Relaxed structures: R-3 MgTiO3(0001) on F-43m AlSb(111)B

3 cells of MgTiO3(0001) on 4 of AlSb(111)B, with [1-100] along [10-1]; the film is strained by −0.2% and −0.2% in the plane and +0.3% along its normal. The learned potential PET-MAD placed the film on the substrate, for up to three pairs of terminations. DFT then relaxed up to 6 Å on each side of the interface, with the rest of the substrate held and the rest of the film rigid, and the same atoms of each slab alone.

The interface (28 Al, 24 Mg, 72 O, 28 Sb and 24 Ti atoms), relaxed in r2SCAN+rVV10:
176
Lattice="8.7189 0 0 4.3594 7.5508 0 0 0 56" pbc="T T F"
Sb 4.366 0.295 7.338
Sb 2.45 3.615 7.336
Sb 6.287 3.62 7.338
Al 8.725 2.696 7.38
Al 6.704 6.192 7.378
Al 10.739 6.187 7.384
Sb 4.363 7.543 7.471
Al 4.37 0.004 10.024
Al 2.187 3.78 10.022
Al 6.548 3.781 10.023
Al 0.009 0.005 10.179
Sb 2.207 1.273 10.988
Sb 6.532 1.274 10.987
Sb 4.367 5.019 10.987
Sb 8.728 5.04 10.964
Al 2.18 1.258 13.642
Al 6.539 1.258 13.642
Al 4.359 5.034 13.642
Al 8.719 5.034 13.642
Sb 4.359 2.517 14.531
Sb 8.719 2.517 14.531
Sb 6.539 6.292 14.531
Sb 10.899 6.292 14.531
Al 4.359 2.517 17.201
Al 8.719 2.517 17.201
Al 6.539 6.292 17.201
Al 10.899 6.292 17.201
Sb 0 0 18.091
Sb 4.359 0 18.091
Sb 2.18 3.775 18.091
Sb 6.539 3.775 18.091
Al 0 0 20.761
Al 4.359 0 20.761
Al 2.18 3.775 20.761
Al 6.539 3.775 20.761
Sb 2.18 1.258 21.65
Sb 6.539 1.258 21.65
Sb 4.359 5.034 21.65
Sb 8.719 5.034 21.65
Al 2.18 1.258 24.32
Al 6.539 1.258 24.32
Al 4.359 5.034 24.32
Al 8.719 5.034 24.32
Sb 4.368 2.504 25.203
Sb 8.728 2.531 25.205
Sb 6.524 6.293 25.203
Sb 10.9 6.293 25.204
Al 4.291 2.426 27.865
Al 8.84 2.507 27.867
Al 10.908 6.296 27.869
Al 6.5 6.413 27.864
Sb 6.542 3.786 28.588
Sb 8.669 0.057 28.846
Sb 2.26 3.803 28.844
Sb 8.712 7.481 28.842
Al 6.536 3.789 31.167
Mg 8.114 1.11 31.414
Mg 3.429 3.763 31.416
Mg 8.066 6.494 31.415
O 6.525 2.266 32.148
O 5.223 4.56 32.148
O 7.859 4.54 32.15
O 3.615 1.997 32.291
O 9.547 2.156 32.292
O 10.771 4.752 32.35
O 6.444 7.214 32.292
O 12.303 6.976 32.351
O 9.609 7.19 32.352
Ti 5.077 1.257 33.099
Ti 9.459 3.792 33.1
Ti 5.07 6.318 33.1
Ti 2.176 1.271 33.523
Ti 10.894 6.307 33.632
Ti 6.537 3.789 33.814
O 0.839 0.272 34.462
O 6.393 0.449 34.49
O 3.71 0.615 34.462
O 5.177 2.831 34.518
O 1.979 2.93 34.462
O 8.045 3.091 34.52
O 9.5 5.336 34.49
O 6.385 5.445 34.519
O 3.714 5.582 34.489
Mg 8.019 1.243 35.392
Mg 3.589 3.777 35.391
Mg 7.998 6.347 35.392
Mg 5.092 1.269 35.992
Mg 9.44 3.799 35.993
Mg 5.075 6.299 35.992
O 9.366 1.952 36.885
O 6.712 2.124 36.886
O 3.529 2.257 36.886
O 5.006 4.468 36.885
O 11.072 4.641 36.886
O 7.889 4.774 36.886
O 9.366 6.985 36.885
O 6.712 7.158 36.886
O 12.248 7.291 36.886
Ti 2.176 1.272 37.703
Ti 6.535 3.789 37.703
Ti 10.895 6.306 37.703
Ti 7.989 1.272 38.306
Ti 3.63 3.789 38.306
Ti 7.989 6.306 38.306
O 6.635 0.286 39.123
O 3.452 0.419 39.124
O 0.801 0.593 39.123
O 2.275 2.803 39.123
O 7.812 2.936 39.124
O 5.16 3.109 39.123
O 6.635 5.32 39.123
O 3.452 5.453 39.124
O 9.52 5.626 39.123
Mg 5.082 1.272 40.013
Mg 9.442 3.789 40.013
Mg 5.083 6.306 40.013
Mg 2.176 1.272 40.614
Mg 6.535 3.789 40.614
Mg 10.895 6.306 40.614
O 6.46 1.952 41.502
O 3.806 2.124 41.503
O 9.342 2.257 41.502
O 10.819 4.468 41.502
O 8.165 4.641 41.503
O 4.982 4.774 41.502
O 6.46 6.985 41.502
O 12.525 7.158 41.503
O 9.342 7.291 41.502
Ti 7.989 1.272 42.32
Ti 3.629 3.789 42.32
Ti 7.989 6.306 42.32
Ti 5.083 1.272 42.923
Ti 9.442 3.789 42.923
Ti 5.083 6.306 42.923
O 3.728 0.286 43.739
O 0.546 0.419 43.74
O 6.613 0.593 43.739
O 8.088 2.803 43.739
O 4.905 2.936 43.74
O 2.254 3.109 43.739
O 3.728 5.32 43.739
O 9.265 5.453 43.74
O 6.613 5.626 43.739
Mg 2.176 1.271 44.659
Mg 6.536 3.788 44.659
Mg 10.895 6.305 44.659
Mg 7.989 1.272 45.206
Mg 3.629 3.788 45.206
Mg 7.989 6.305 45.206
O 3.568 1.99 46.153
O 9.579 2.118 46.155
O 6.461 2.225 46.154
O 7.928 4.507 46.153
O 5.219 4.635 46.155
O 10.821 4.742 46.154
O 12.287 7.024 46.153
O 9.579 7.152 46.155
O 6.461 7.259 46.154
Ti 5.081 1.273 47.021
Ti 9.44 3.79 47.021
Ti 5.081 6.307 47.021
Ti 2.175 1.273 47.528
Ti 6.535 3.79 47.528
Ti 10.894 6.307 47.528
O 0.854 0.301 48.355
O 6.354 0.386 48.356
O 3.679 0.616 48.355
O 5.213 2.818 48.355
O 1.995 2.902 48.356
O 8.038 3.133 48.355
O 9.573 5.335 48.355
O 6.354 5.419 48.356
O 3.679 5.65 48.355
Mg 7.988 1.274 48.699
Mg 3.628 3.791 48.699
Mg 7.988 6.308 48.699

The strained slab of R-3 MgTiO3(0001) alone (24 Mg, 72 O and 24 Ti atoms), relaxed in r2SCAN+rVV10:
120
Lattice="8.7189 0 0 4.3594 7.5508 0 0 0 30.24" pbc="T T F"
Mg 7.988 1.272 6.781
Mg 3.628 3.789 6.78
Mg 7.988 6.306 6.782
O 3.581 1.93 7.072
O 6.401 2.243 7.073
O 9.622 2.16 7.073
O 7.94 4.446 7.073
O 5.262 4.677 7.072
O 10.761 4.76 7.072
O 12.3 6.963 7.073
O 9.622 7.194 7.073
O 6.401 7.277 7.073
Ti 5.081 1.272 7.906
Ti 9.442 3.789 7.906
Ti 5.081 6.305 7.906
Ti 2.175 1.272 8.398
Ti 6.535 3.788 8.398
Ti 10.894 6.307 8.398
O 0.795 0.318 9.276
O 6.399 0.427 9.275
O 3.691 0.554 9.275
O 5.155 2.835 9.275
O 2.039 2.944 9.275
O 8.05 3.071 9.276
O 9.514 5.352 9.275
O 6.399 5.461 9.275
O 3.691 5.588 9.275
Mg 7.988 1.272 10.227
Mg 3.629 3.789 10.226
Mg 7.988 6.306 10.227
Mg 5.082 1.272 10.78
Mg 9.441 3.789 10.78
Mg 5.082 6.306 10.78
O 9.365 1.951 11.693
O 6.712 2.124 11.694
O 3.529 2.257 11.693
O 5.006 4.468 11.693
O 11.071 4.641 11.694
O 7.888 4.774 11.693
O 9.366 6.985 11.693
O 6.712 7.157 11.694
O 12.248 7.291 11.693
Ti 2.176 1.272 12.511
Ti 6.535 3.789 12.511
Ti 10.895 6.306 12.511
Ti 7.989 1.272 13.114
Ti 3.629 3.789 13.114
Ti 7.989 6.306 13.114
O 6.634 0.286 13.93
O 3.452 0.419 13.931
O 0.8 0.592 13.93
O 2.275 2.803 13.93
O 7.811 2.936 13.931
O 5.16 3.109 13.93
O 6.634 5.32 13.93
O 3.452 5.453 13.931
O 9.519 5.626 13.93
Mg 5.082 1.272 14.821
Mg 9.441 3.789 14.821
Mg 5.082 6.306 14.821
Mg 2.176 1.272 15.421
Mg 6.535 3.789 15.421
Mg 10.895 6.306 15.421
O 6.459 1.951 16.31
O 3.805 2.124 16.311
O 9.341 2.257 16.31
O 10.819 4.468 16.31
O 8.165 4.641 16.311
O 4.982 4.774 16.31
O 6.459 6.985 16.31
O 12.524 7.157 16.311
O 9.341 7.291 16.31
Ti 7.988 1.272 17.128
Ti 3.629 3.789 17.128
Ti 7.988 6.306 17.128
Ti 5.082 1.272 17.731
Ti 9.442 3.789 17.731
Ti 5.082 6.306 17.731
O 3.728 0.286 18.547
O 0.545 0.419 18.548
O 6.613 0.592 18.547
O 8.088 2.803 18.547
O 4.905 2.936 18.548
O 2.254 3.109 18.547
O 3.728 5.32 18.547
O 9.264 5.453 18.548
O 6.613 5.626 18.547
Mg 2.176 1.271 19.467
Mg 6.535 3.788 19.467
Mg 10.895 6.305 19.467
Mg 7.988 1.272 20.013
Mg 3.629 3.788 20.013
Mg 7.988 6.305 20.013
O 3.568 1.99 20.961
O 9.578 2.118 20.962
O 6.461 2.225 20.962
O 7.927 4.507 20.961
O 5.219 4.635 20.962
O 10.821 4.742 20.962
O 12.287 7.024 20.961
O 9.578 7.151 20.962
O 6.461 7.259 20.962
Ti 5.08 1.273 21.828
Ti 9.44 3.789 21.828
Ti 5.08 6.306 21.828
Ti 2.175 1.273 22.336
Ti 6.534 3.79 22.336
Ti 10.894 6.307 22.336
O 0.853 0.301 23.163
O 6.354 0.386 23.164
O 3.678 0.616 23.163
O 5.213 2.817 23.163
O 1.994 2.902 23.164
O 8.037 3.133 23.163
O 9.572 5.334 23.163
O 6.354 5.419 23.164
O 3.678 5.65 23.163
Mg 7.987 1.274 23.507
Mg 3.628 3.79 23.507
Mg 7.987 6.307 23.507

The interface (28 Al, 24 Mg, 72 O, 28 Sb and 24 Ti atoms), relaxed in r2SCAN+rVV10:
176
Lattice="8.7189 0 0 4.3594 7.5508 0 0 0 57.6" pbc="T T F"
Sb 10.893 6.286 6.757
Al 12.836 7.406 8.442
Al 10.906 4.044 8.452
Al 8.959 7.416 8.453
Sb 2.177 1.254 8.977
Al 6.551 3.777 9.384
Sb 6.549 1.226 9.673
Sb 4.338 5.048 9.675
Sb 8.759 5.053 9.677
Al 2.179 1.258 11.942
Al 6.539 1.267 12.31
Al 4.367 5.029 12.312
Al 8.71 5.029 12.313
Sb 4.359 2.517 13.092
Sb 8.719 2.517 13.092
Sb 6.539 6.292 13.092
Sb 10.899 6.292 13.092
Al 4.359 2.517 15.762
Al 8.719 2.517 15.762
Al 6.539 6.292 15.762
Al 10.899 6.292 15.762
Sb 0 0 16.651
Sb 4.359 0 16.651
Sb 2.18 3.775 16.651
Sb 6.539 3.775 16.651
Al 0 0 19.321
Al 4.359 0 19.321
Al 2.18 3.775 19.321
Al 6.539 3.775 19.321
Sb 2.18 1.258 20.211
Sb 6.539 1.258 20.211
Sb 4.359 5.034 20.211
Sb 8.719 5.034 20.211
Al 2.18 1.258 22.881
Al 6.539 1.258 22.881
Al 4.359 5.034 22.881
Al 8.719 5.034 22.881
Sb 4.359 2.517 23.77
Sb 8.719 2.517 23.77
Sb 6.539 6.292 23.77
Sb 10.899 6.292 23.77
Al 4.376 2.518 26.443
Al 8.721 2.539 26.442
Al 6.54 6.289 26.442
Al 10.907 6.3 26.462
Sb 6.544 3.782 27.277
Sb 0.034 0.034 27.356
Sb 4.336 0.013 27.366
Sb 2.196 3.752 27.361
Al 6.54 3.785 29.916
Al 10.879 4.476 29.936
Al 9.347 7.242 29.941
Al 12.497 7.189 29.925
Sb 6.629 1.385 31.136
Sb 4.432 4.939 31.136
Sb 8.59 5.04 31.132
Mg 5.102 1.267 33.911
Mg 9.458 3.807 33.909
Mg 5.081 6.31 33.908
O 3.513 0.31 34.283
O 6.725 0.385 34.326
O 0.686 0.613 34.283
O 7.872 2.832 34.276
O 2.363 2.911 34.283
O 5.051 3.13 34.273
O 3.505 5.346 34.327
O 6.719 5.424 34.275
O 9.411 5.654 34.327
Ti 2.187 1.278 35.117
Ti 6.547 3.795 35.12
Ti 10.906 6.312 35.175
Ti 8.002 1.278 35.62
Ti 3.639 3.793 35.62
Ti 7.999 6.313 35.62
O 9.519 1.994 36.492
O 3.501 2.122 36.492
O 6.628 2.239 36.494
O 5.158 4.502 36.493
O 7.854 4.644 36.494
O 10.992 4.747 36.52
O 9.508 7.021 36.52
O 12.219 7.169 36.52
O 6.621 7.27 36.492
Mg 5.095 1.281 37.444
Mg 9.45 3.795 37.444
Mg 5.095 6.31 37.444
Mg 2.188 1.278 38
Mg 6.547 3.795 38.003
Mg 10.906 6.312 38.027
O 0.634 0.293 38.919
O 3.817 0.427 38.92
O 6.471 0.599 38.919
O 4.994 2.81 38.919
O 8.176 2.944 38.92
O 2.111 3.116 38.919
O 9.353 5.327 38.919
O 3.817 5.46 38.92
O 6.471 5.633 38.919
Ti 8 1.278 39.736
Ti 3.64 3.795 39.736
Ti 8 6.312 39.736
Ti 5.094 1.278 40.34
Ti 9.453 3.795 40.34
Ti 5.094 6.312 40.34
O 6.625 1.958 41.156
O 9.276 2.131 41.157
O 3.74 2.264 41.156
O 10.984 4.475 41.156
O 4.917 4.648 41.157
O 8.099 4.781 41.156
O 6.625 6.992 41.156
O 9.276 7.165 41.157
O 12.459 7.298 41.156
Mg 2.188 1.279 42.046
Mg 6.547 3.796 42.046
Mg 10.906 6.312 42.046
Mg 8 1.278 42.647
Mg 3.64 3.795 42.647
Mg 8 6.312 42.647
O 6.447 0.293 43.535
O 0.911 0.427 43.536
O 3.565 0.599 43.535
O 2.087 2.81 43.535
O 5.27 2.944 43.536
O 7.924 3.116 43.535
O 6.447 5.327 43.535
O 9.63 5.46 43.536
O 3.565 5.633 43.535
Ti 5.094 1.278 44.353
Ti 9.453 3.795 44.353
Ti 5.094 6.312 44.353
Ti 2.188 1.278 44.956
Ti 6.547 3.795 44.956
Ti 10.906 6.312 44.956
O 3.719 1.958 45.772
O 6.37 2.131 45.773
O 9.552 2.264 45.772
O 8.078 4.475 45.772
O 10.729 4.648 45.773
O 5.193 4.781 45.772
O 12.437 6.992 45.772
O 6.37 7.165 45.773
O 9.552 7.298 45.772
Mg 8 1.279 46.692
Mg 3.641 3.796 46.692
Mg 8 6.313 46.692
Mg 5.094 1.279 47.239
Mg 9.453 3.796 47.239
Mg 5.094 6.313 47.239
O 3.566 0.325 48.187
O 6.684 0.433 48.188
O 0.673 0.56 48.186
O 7.926 2.842 48.187
O 2.324 2.95 48.188
O 5.033 3.077 48.186
O 3.567 5.359 48.187
O 6.684 5.467 48.188
O 9.392 5.594 48.186
Ti 2.186 1.278 49.054
Ti 6.545 3.795 49.054
Ti 10.905 6.312 49.054
Ti 7.999 1.277 49.561
Ti 3.64 3.794 49.561
Ti 7.999 6.311 49.561
O 9.502 1.935 50.388
O 3.459 2.165 50.39
O 6.678 2.25 50.388
O 5.143 4.452 50.388
O 7.819 4.682 50.39
O 11.037 4.767 50.388
O 9.502 6.968 50.388
O 12.178 7.199 50.39
O 6.678 7.284 50.388
Mg 5.093 1.277 50.732
Mg 9.452 3.794 50.732
Mg 5.093 6.311 50.732
